Relaxed structures from a DFT study of gaseous GaH(NMe3); name: hydrido(trimethylamine)gallium

They can include metastable forms and fragments. An ion may have rearranged or come apart. Learned potentials proposed many of the starting structures.

The neutral form of GaH(NMe3) (3 C, 1 Ga, 10 H and 1 N atoms, singlet), relaxed in ωB97X-D3(BJ):
15
pbc="F F F"
Ga 0.71 -2.002 -1.246
H -0.939 -2.046 -1.619
C -0.839 -0.489 0.98
N 0.14 -0.084 -0.029
C -0.435 0.873 -0.976
C 1.351 0.454 0.595
H -1.727 -0.898 0.48
H -1.136 0.361 1.624
H -0.403 -1.274 1.618
H -1.332 0.435 -1.434
H 0.297 1.086 -1.771
H -0.701 1.827 -0.481
H 1.131 1.365 1.184
H 1.792 -0.305 1.257
H 2.089 0.697 -0.182

The cation of GaH(NMe3) (3 C, 1 Ga, 10 H and 1 N atoms, charge +1, doublet), relaxed in ωB97X-D3(BJ):
15
pbc="F F F"
Ga 0.14 -2.192 0.146
H 1.669 -2.508 -0.153
C 0.297 0.253 -1.337
N -0.108 -0.153 0.035
C 0.808 0.444 1.043
C -1.513 0.249 0.305
H -0.372 -0.215 -2.074
H 1.333 -0.061 -1.526
H 0.228 1.347 -1.439
H 0.514 0.117 2.051
H 1.841 0.13 0.839
H 0.751 1.543 0.996
H -1.607 1.343 0.236
H -1.804 -0.078 1.312
H -2.179 -0.219 -0.433
